Relaxed structures: R-3m NaLuS2(0001) on P-3m1 SnSe2(0001)

2 cells of NaLuS2(0001) on 2 of SnSe2(0001), with [11-20] along [11-20]; the film is strained by −0.8% and −0.8% in the plane and +0.6% along its normal. The learned potential PET-MAD placed the film on the substrate, for up to three pairs of terminations. DFT then relaxed up to 6 Å on each side of the interface, with the rest of the substrate held and the rest of the film rigid, and the same atoms of each slab alone.

The interface (6 Lu, 6 Na, 12 S, 16 Se and 8 Sn atoms), relaxed in r2SCAN+rVV10:
48
Lattice="3.8345 0 0 0 6.6416 0 0 0 56" pbc="T T F"
Se 1.925 1.112 6.502
Se 0.008 4.433 6.502
Sn 0.008 0.003 8.07
Sn 1.925 3.324 8.07
Se 0.005 2.217 9.643
Se 1.922 5.537 9.643
Se 1.917 1.107 12.676
Se 0 4.428 12.676
Sn 0 0 14.252
Sn 1.917 3.321 14.252
Se 0 2.214 15.827
Se 1.917 5.535 15.827
Se 1.917 1.107 18.896
Se 0 4.428 18.896
Sn 0 0 20.472
Sn 1.917 3.321 20.472
Se 0 2.214 22.047
Se 1.917 5.535 22.047
Se 1.911 1.09 25.108
Se 3.828 4.443 25.051
Sn 1.911 3.34 26.609
Sn 3.828 6.617 26.677
Se 3.828 2.216 28.225
Se 1.911 5.517 28.261
Na 1.913 3.194 30.463
S 1.913 0.995 32.024
S 3.83 4.318 32.006
Lu 3.83 2.083 33.492
Lu 1.913 5.442 33.466
S 1.913 3.219 34.985
S 3.83 6.516 34.989
Na 1.913 0.99 36.788
Na 3.83 4.31 36.788
S 3.83 2.098 38.587
S 1.913 5.418 38.587
Lu 1.914 3.204 40.078
Lu 3.831 6.524 40.078
S 1.913 0.99 41.569
S 3.83 4.311 41.569
Na 3.83 2.097 43.368
Na 1.913 5.417 43.368
S 3.83 6.538 45.146
S 1.913 3.191 45.153
Lu 3.829 4.332 46.633
Lu 1.912 0.971 46.659
S 1.914 5.422 48.129
S 3.83 2.09 48.17
Na 1.915 3.231 49.55

The strained slab of R-3m NaLuS2(0001) alone (6 Lu, 6 Na and 12 S atoms), relaxed in r2SCAN+rVV10:
24
Lattice="3.8345 0 0 0 6.6416 0 0 0 32" pbc="T T F"
Na 1.914 3.182 6.52
S 1.913 0.986 7.949
S 3.831 4.323 7.915
Lu 3.831 2.078 9.432
Lu 1.914 5.444 9.41
S 1.913 3.222 10.903
S 3.831 6.513 10.911
Na 1.913 0.993 12.71
Na 3.83 4.314 12.71
S 3.83 2.101 14.509
S 1.912 5.422 14.509
Lu 1.913 3.207 16.001
Lu 3.831 6.528 16.001
S 1.913 0.994 17.491
S 3.83 4.315 17.491
Na 3.83 2.1 19.29
Na 1.913 5.421 19.29
S 1.913 3.194 21.075
S 3.83 6.541 21.068
Lu 1.912 0.975 22.581
Lu 3.829 4.335 22.556
S 3.83 2.094 24.092
S 1.914 5.426 24.051
Na 1.915 3.234 25.473
